Relaxed crystal structures

KYGeS4 (P21), relaxed in HSEsol:
{"group": "P2_1", "cell": {"a": 6.439, "b": 6.607, "c": 8.588, "beta": 107.4}, "sites": [["K", "2a", 0.2348, 0, 0.436], ["Y", "2a", 0.2711, 0.0189, 0.9491], ["Ge", "2a", 0.2748, 0.4837, 0.1732], ["S", "2a", 0.065, 0.4143, 0.9259], ["S", "2a", 0.0709, 0.4815, 0.3336], ["S", "2a", 0.4743, 0.7459, 0.7811], ["S", "2a", 0.482, 0.7543, 0.2001]]}

K2GeF6 (P63mc), relaxed in HSEsol:
{"group": "P6_3mc", "cell": {"a": 5.695, "c": 9.287}, "sites": [["K", "2b", "1/3", "2/3", 0.89], ["K", "2a", 0, 0, 0.6127], ["Ge", "2b", "1/3", "2/3", 0.2751], ["F", "6c", 0.1823, 0.8177, 0.3816], ["F", "6c", 0.4805, 0.5195, 0.162]]}

KGeO(PO4) (Pna21), relaxed in HSEsol:
{"group": "Pna2_1", "cell": {"a": 12.527, "b": 6.254, "c": 10.018}, "sites": [["K", "4a", 0.3789, 0.7785, 0.688], ["K", "4a", 0.1091, 0.6878, 0.9328], ["Ge", "4a", 0.3707, 0.4979, 0.9965], ["Ge", "4a", 0.2492, 0.2537, 0.7451], ["P", "4a", 0.5025, 0.3343, 0.7468], ["P", "4a", 0.18, 0.5033, 0.4945], ["O", "4a", 0.4858, 0.4836, 0.8664], ["O", "4a", 0.5176, 0.4758, 0.6227], ["O", "4a", 0.4042, 0.1941, 0.7235], ["O", "4a", 0.5992, 0.1893, 0.7691], ["O", "4a", 0.2232, 0.9659, 0.3625], ["O", "4a", 0.2299, 0.0473, 0.6199], ["O", "4a", 0.1089, 0.31, 0.4655], ["O", "4a", 0.11, 0.6967, 0.5249], ["O", "4a", 0.2538, 0.5398, 0.3746], ["O", "4a", 0.2571, 0.4602, 0.6097]]}

RbKGeF6 (P63mc), relaxed in HSEsol:
{"group": "P6_3mc", "cell": {"a": 5.814, "c": 9.445}, "sites": [["K", "2b", "1/3", "2/3", 0.892], ["Rb", "2a", 0, 0, 0.6194], ["Ge", "2b", "1/3", "2/3", 0.28], ["F", "6c", 0.1856, 0.8144, 0.385], ["F", "6c", 0.4779, 0.5221, 0.169]]}

KLiGeF6 (P63mc), relaxed in HSEsol:
{"group": "P6_3mc", "cell": {"a": 5.626, "c": 8.96}, "sites": [["Li", "2b", "1/3", "2/3", 0.558], ["K", "2a", 0, 0, 0.5893], ["Ge", "2b", "1/3", "2/3", 0.2548], ["F", "6c", 0.1862, 0.8138, 0.3723], ["F", "6c", 0.4842, 0.5158, 0.1394]]}

KLiGeF6 (R3), relaxed in HSEsol:
{"group": "R3", "cell": {"a": 5.078, "c": 17.669}, "sites": [["Ge", "3a", 0, 0, 0], ["Li", "3a", 0, 0, 0.3257], ["K", "3a", 0, 0, 0.5066], ["F", "9b", 0.2756, 0.3038, 0.0568], ["F", "9b", 0.0233, 0.2985, 0.9403]]}

CsKGeF6 (P63mc), relaxed in r2SCAN:
{"group": "P6_3mc", "cell": {"a": 6.045, "c": 9.663}, "sites": [["K", "2b", "1/3", "2/3", 0.894], ["Cs", "2a", 0, 0, 0.6254], ["Ge", "2b", "1/3", "2/3", 0.2858], ["F", "6c", 0.1905, 0.8095, 0.3898], ["F", "6c", 0.4739, 0.5261, 0.1767]]}

KGeON (Pca21), relaxed in HSEsol:
{"group": "Pca2_1", "cell": {"a": 5.697, "b": 8.023, "c": 5.185}, "sites": [["K", "4a", 0.0447, 0.6367, 0.97], ["Ge", "4a", 0.0904, 0.0951, 0.0014], ["O", "4a", 0.0271, 0.3041, 0.9663], ["N", "4a", 0.1266, 0.0424, 0.3467]]}

KLiGeF6 (F-43m), relaxed in r2SCAN:
{"group": "F-43m", "cell": {"a": 7.762}, "sites": [["K", "4a", 0, 0, 0], ["Li", "4c", 0.25, 0.25, 0.25], ["Ge", "4d", 0.75, 0.75, 0.75], ["F", "24g", 0.5173, 0.25, 0.25]]}

KLiGeF6 (P31c), relaxed in HSEsol:
{"group": "P31c", "cell": {"a": 5.078, "c": 11.772}, "sites": [["Ge", "2a", 0, 0, 0], ["Li", "2b", "1/3", "2/3", 0.9885], ["K", "2b", "1/3", "2/3", 0.2596], ["F", "6c", 0.276, 0.3037, 0.0851], ["F", "6c", 0.0237, 0.2986, 0.9103]]}

KGeTaO5 (Pna21), relaxed in HSEsol:
{"group": "Pna2_1", "cell": {"a": 13.367, "b": 6.64, "c": 10.988}, "sites": [["K", "4a", 0.3696, 0.7734, 0.688], ["K", "4a", 0.1103, 0.715, 0.9263], ["Ta", "4a", 0.3834, 0.5041, 0.9824], ["Ta", "4a", 0.2441, 0.2603, 0.7355], ["Ge", "4a", 0.4957, 0.3245, 0.7301], ["Ge", "4a", 0.1824, 0.5058, 0.4794], ["O", "4a", 0.4839, 0.4962, 0.8469], ["O", "4a", 0.5054, 0.463, 0.596], ["O", "4a", 0.3884, 0.1801, 0.712], ["O", "4a", 0.6016, 0.1773, 0.7516], ["O", "4a", 0.2194, 0.9581, 0.3548], ["O", "4a", 0.2142, 0.0613, 0.6042], ["O", "4a", 0.1095, 0.2996, 0.443], ["O", "4a", 0.1093, 0.715, 0.5075], ["O", "4a", 0.2628, 0.5421, 0.3561], ["O", "4a", 0.259, 0.4622, 0.6042]]}

KLiGeF6 (P312), relaxed in HSEsol:
{"group": "P312", "cell": {"a": 5.105, "c": 5.654}, "sites": [["Ge", "1a", 0, 0, 0], ["Li", "1c", "1/3", "2/3", 0], ["K", "1f", "2/3", "1/3", 0.5], ["F", "6l", 0.2754, 0.2995, 0.1809]]}

KLiGeF6 (P-31c), relaxed in HSEsol:
{"group": "P-31c", "cell": {"a": 5.107, "c": 11.302}, "sites": [["K", "2b", 0, 0, 0], ["Li", "2c", "1/3", "2/3", 0.25], ["Ge", "2d", "2/3", "1/3", 0.25], ["F", "12i", 0.3914, 0.034, 0.1595]]}
